Relaxed structures: Fm-3m HfO2(110) on Pm-3m SrZrO3(110)

4 cells of HfO2(110) on 3 of SrZrO3(110), with [1-10] along [1-11]; the film is strained by +0.6% and +0.6% in the plane and −0.4% along its normal. The learned potential PET-MAD placed the film on the substrate, for up to three pairs of terminations. DFT then relaxed up to 6 Å on each side of the interface, with the rest of the substrate held and the rest of the film rigid, and the same atoms of each slab alone.

The interface (44 Hf, 151 O, 21 Sr and 21 Zr atoms), relaxed in r2SCAN+rVV10:
237
Lattice="4.1398 5.8546 0 -8.2797 5.8546 0 0 0 53.76" pbc="T T F"
O -6.205 4.827 7.319
O -2.065 4.827 7.319
O 2.075 4.827 7.319
O 0.002 2.68 8.027
O -4.138 8.534 8.027
O 0.002 8.535 8.027
Sr 0.002 0.119 8.176
Zr -2.068 3.133 8.23
Zr 2.072 3.133 8.23
Sr -4.138 5.974 8.176
Sr 0.002 5.974 8.176
Zr -2.068 8.988 8.23
O -6.208 7.019 9.39
O -2.068 7.019 9.39
O 2.071 7.019 9.39
O -2.071 4.005 9.99
O 2.069 4.005 9.99
O -2.071 9.86 9.99
O -4.139 5.761 11.109
O 0 5.761 11.109
Zr -6.21 5.888 11.068
Zr -2.07 5.888 11.068
Zr 2.07 5.888 11.068
O -4.139 11.615 11.109
Sr -4.14 3.079 11.274
Sr 0 3.079 11.274
Sr -4.14 8.934 11.274
O -2.07 1.464 12.584
O -6.21 4.391 12.584
O -2.07 4.391 12.584
O 2.07 4.391 12.584
O -6.21 7.318 12.584
O -2.07 7.318 12.584
Sr 0 0 14.048
O -4.14 2.927 14.048
Zr -2.07 2.927 14.048
O 0 2.927 14.048
Zr 2.07 2.927 14.048
Sr -4.14 5.855 14.048
Sr 0 5.855 14.048
O -4.14 8.782 14.048
Zr -2.07 8.782 14.048
O -2.07 1.464 15.511
O -6.21 4.391 15.511
O -2.07 4.391 15.511
O 2.07 4.391 15.511
O -6.21 7.318 15.511
O -2.07 7.318 15.511
O 0 0 16.975
Sr -4.14 2.927 16.975
Sr 0 2.927 16.975
Zr -6.21 5.855 16.975
O -4.14 5.855 16.975
Zr -2.07 5.855 16.975
O 0 5.855 16.975
Zr 2.07 5.855 16.975
Sr -4.14 8.782 16.975
O -2.07 1.464 18.439
O -6.21 4.391 18.439
O -2.07 4.391 18.439
O 2.07 4.391 18.439
O -6.21 7.318 18.439
O -2.07 7.318 18.439
Sr 0 0 19.902
O -4.14 2.927 19.902
Zr -2.07 2.927 19.902
O 0 2.927 19.902
Zr 2.07 2.927 19.902
Sr -4.14 5.855 19.902
Sr 0 5.855 19.902
O -4.14 8.782 19.902
Zr -2.07 8.782 19.902
O -2.07 1.464 21.366
O -6.21 4.391 21.366
O -2.07 4.391 21.366
O 2.07 4.391 21.366
O -6.21 7.318 21.366
O -2.07 7.318 21.366
Sr -4.274 8.776 22.626
Sr -4.105 2.907 22.704
O -0.006 5.876 22.724
Sr 0.065 3.032 22.812
Zr -6.195 5.886 22.826
O -4.132 6.05 22.79
Zr -2.064 5.84 22.871
Zr 2.076 5.876 22.875
O -4.14 11.518 22.922
O -2.373 4.107 24.109
O 1.797 4.256 24.064
O -6.405 7.391 24.146
O -5.775 4.384 24.388
O -1.891 7.11 24.5
O 2.056 7.194 24.562
O -4.089 8.542 25.049
Sr 0.225 0.43 25.617
Sr -4.125 6.018 25.551
Zr -2.141 8.845 25.697
Zr -5.987 8.998 25.682
O -0.025 3.046 25.784
Sr 0.193 5.767 25.82
Zr -2.028 3.027 25.873
O -0.184 8.27 26.401
O 2.69 4.875 26.606
O -2.115 4.965 26.566
O -5.883 7.272 26.844
O -3.023 9.963 27.069
O -2.207 2.604 28.04
O -0.154 1.058 28.195
O -0.022 5.733 28.448
O -2.264 7.212 28.391
O -4.092 4.311 28.482
Hf -0.215 8.073 28.511
Hf -4.365 10.676 28.469
Hf -2.087 5.135 28.553
O 2.168 3.641 28.715
Hf -6.523 7.46 28.722
O -6.588 5.496 29.154
Hf -1.311 1.924 29.828
O -1.177 4.081 30.09
Hf 0.979 4.607 30.112
O -3.847 9.613 30.14
O 2.769 5.741 30.189
O -5.11 7.165 30.197
O 0.816 7.469 30.165
O -1.294 8.76 30.215
Hf -5.014 4.919 30.251
O 0.686 2.471 30.353
O -3.083 5.66 30.379
Hf -3.059 7.761 30.423
O 0.139 5.429 31.932
O -1.853 2.484 31.992
O -3.949 3.944 32.04
O 2.146 3.907 31.952
Hf -1.982 4.706 32.048
O -6.091 5.339 31.968
O -1.88 6.944 32.038
Hf -4.158 10.573 32.023
Hf -6.249 7.634 32.077
Hf 0.106 7.701 32.092
O 0.201 0.893 32.216
O -4.031 8.321 32.162
Hf -1.005 1.814 33.811
O 1.062 2.548 33.812
O -1.002 4.008 33.811
Hf -5.145 4.742 33.811
Hf 1.065 4.742 33.811
O -3.078 5.476 33.812
O 3.132 5.476 33.812
O -5.142 6.936 33.811
O 1.068 6.936 33.811
Hf -3.075 7.669 33.811
O -1.008 8.403 33.812
O -3.072 9.863 33.811
O 0.033 1.081 35.584
O -2.043 2.548 35.585
O -4.107 4.008 35.584
O 2.103 4.008 35.584
Hf -2.04 4.742 35.584
O -6.183 5.476 35.585
O 0.027 5.476 35.585
O -2.037 6.936 35.584
Hf -6.18 7.669 35.584
Hf 0.03 7.669 35.584
O -4.113 8.403 35.585
Hf -4.11 10.596 35.584
Hf -1.005 1.814 37.358
O 1.062 2.548 37.358
O -1.002 4.008 37.358
Hf -5.145 4.742 37.358
Hf 1.065 4.742 37.358
O -3.078 5.476 37.358
O 3.132 5.476 37.358
O -5.142 6.936 37.358
O 1.068 6.936 37.358
Hf -3.075 7.669 37.358
O -1.008 8.403 37.358
O -3.072 9.863 37.358
O 0.033 1.081 39.131
O -2.043 2.548 39.132
O -4.107 4.008 39.131
O 2.103 4.008 39.131
Hf -2.04 4.742 39.131
O -6.183 5.476 39.132
O 0.027 5.476 39.132
O -2.037 6.936 39.131
Hf -6.18 7.669 39.131
Hf 0.03 7.669 39.131
O -4.113 8.403 39.132
Hf -4.11 10.596 39.131
Hf -1.005 1.814 40.904
O 1.062 2.548 40.905
O -1.002 4.008 40.904
Hf -5.145 4.742 40.904
Hf 1.065 4.742 40.904
O -3.078 5.476 40.905
O 3.132 5.476 40.905
O -5.142 6.936 40.904
O 1.068 6.936 40.904
Hf -3.075 7.669 40.904
O -1.008 8.403 40.905
O -3.072 9.863 40.904
O 0.274 0.91 42.609
O -3.866 3.837 42.609
O 2.344 3.837 42.609
Hf -2.016 4.724 42.568
O -1.796 6.765 42.609
Hf -6.156 7.651 42.568
Hf 0.054 7.651 42.568
Hf -4.086 10.578 42.568
O -1.811 2.389 42.766
O -5.951 5.316 42.766
O 0.259 5.316 42.766
O -3.881 8.243 42.766
O -1.407 4.299 44.534
O -5.547 7.226 44.534
O 0.663 7.227 44.534
O -3.477 10.154 44.534
O 0.628 2.859 44.594
O -3.512 5.786 44.594
O 2.698 5.786 44.594
O -1.442 8.713 44.594
Hf -1.337 2.052 44.825
Hf -5.477 4.98 44.825
Hf 0.732 4.98 44.825
Hf -3.407 7.907 44.825
Hf -2.415 5.01 46.104
Hf -6.555 7.937 46.104
Hf -0.345 7.937 46.104
Hf -4.485 10.865 46.104
O -0.224 1.266 46.439
O -2.397 2.805 46.375
O -4.364 4.193 46.439
O 1.845 4.193 46.439
O -6.537 5.732 46.375
O -0.327 5.732 46.375
O -2.294 7.12 46.439
O -4.467 8.659 46.375

The strained slab of Fm-3m HfO2(110) alone (44 Hf and 88 O atoms), relaxed in r2SCAN+rVV10:
132
Lattice="4.1398 5.8546 0 -8.2797 5.8546 0 0 0 32" pbc="T T F"
O -0.222 1.266 6.941
O -4.361 4.193 6.941
O 1.848 4.192 6.941
O -2.292 7.119 6.941
O -2.394 2.8 7
O -6.534 5.727 7
O -0.323 5.729 7
O -4.464 8.656 7
Hf -2.406 5.005 7.269
Hf -6.546 7.932 7.269
Hf -0.335 7.932 7.269
Hf -4.475 10.859 7.269
Hf -1.324 2.045 8.545
Hf -5.464 4.972 8.545
Hf 0.746 4.972 8.545
Hf -3.394 7.899 8.544
O 0.651 2.843 8.79
O -1.383 4.282 8.825
O -3.489 5.77 8.79
O 2.721 5.771 8.789
O -5.523 7.209 8.825
O 0.687 7.209 8.826
O -1.419 8.697 8.789
O -3.453 10.136 8.826
O -1.814 2.391 10.603
O -5.955 5.318 10.603
O 0.256 5.318 10.603
O -3.884 8.245 10.603
O 0.272 0.915 10.749
O -3.868 3.842 10.749
O 2.342 3.843 10.749
O -1.798 6.77 10.749
Hf -2.013 4.726 10.78
Hf -6.153 7.654 10.78
Hf 0.057 7.654 10.78
Hf -4.083 10.581 10.78
Hf -1.003 1.817 12.453
O 1.064 2.55 12.454
O -1 4.011 12.454
Hf -5.143 4.744 12.453
Hf 1.067 4.744 12.453
O -3.076 5.478 12.454
O 3.134 5.478 12.454
O -5.14 6.938 12.454
O 1.07 6.938 12.454
Hf -3.073 7.671 12.453
O -1.006 8.405 12.454
O -3.07 9.865 12.454
O 0.035 1.083 14.227
O -2.041 2.55 14.227
O -4.105 4.011 14.227
O 2.105 4.011 14.227
Hf -2.038 4.744 14.227
O -6.181 5.478 14.227
O 0.029 5.478 14.227
O -2.035 6.938 14.227
Hf -6.178 7.671 14.227
Hf 0.032 7.671 14.227
O -4.111 8.405 14.227
Hf -4.108 10.599 14.227
Hf -1.003 1.817 16
O 1.064 2.55 16.001
O -1 4.011 16
Hf -5.143 4.744 16
Hf 1.067 4.744 16
O -3.076 5.478 16.001
O 3.134 5.478 16.001
O -5.14 6.938 16
O 1.07 6.938 16
Hf -3.073 7.671 16
O -1.006 8.405 16.001
O -3.07 9.865 16
O 0.035 1.083 17.773
O -2.041 2.55 17.774
O -4.105 4.011 17.773
O 2.105 4.011 17.773
Hf -2.038 4.744 17.773
O -6.181 5.478 17.774
O 0.029 5.478 17.774
O -2.035 6.938 17.773
Hf -6.178 7.671 17.773
Hf 0.032 7.671 17.773
O -4.111 8.405 17.774
Hf -4.108 10.599 17.773
Hf -1.003 1.817 19.547
O 1.064 2.55 19.547
O -1 4.011 19.547
Hf -5.143 4.744 19.547
Hf 1.067 4.744 19.547
O -3.076 5.478 19.547
O 3.134 5.478 19.547
O -5.14 6.938 19.547
O 1.07 6.938 19.547
Hf -3.073 7.671 19.547
O -1.006 8.405 19.547
O -3.07 9.865 19.547
Hf -2.014 4.726 21.21
Hf -6.154 7.653 21.21
Hf 0.056 7.653 21.21
Hf -4.084 10.58 21.21
O 0.276 0.912 21.251
O -3.864 3.84 21.251
O 2.345 3.84 21.251
O -1.794 6.767 21.251
O -1.809 2.391 21.409
O -5.949 5.318 21.409
O 0.261 5.318 21.409
O -3.879 8.245 21.409
O 0.63 2.861 23.236
O -1.405 4.301 23.176
O -3.51 5.788 23.236
O 2.7 5.788 23.236
O -5.545 7.229 23.176
O 0.665 7.229 23.176
O -1.44 8.716 23.236
O -3.475 10.156 23.176
Hf -1.335 2.055 23.467
Hf -5.475 4.982 23.467
Hf 0.734 4.982 23.467
Hf -3.405 7.909 23.467
Hf -2.413 5.012 24.746
Hf -6.553 7.939 24.746
Hf -0.343 7.94 24.746
Hf -4.483 10.867 24.746
O -2.395 2.807 25.017
O -6.535 5.734 25.017
O -0.325 5.734 25.017
O -4.465 8.662 25.017
O -0.222 1.268 25.082
O -4.362 4.195 25.082
O 1.848 4.195 25.082
O -2.292 7.123 25.082
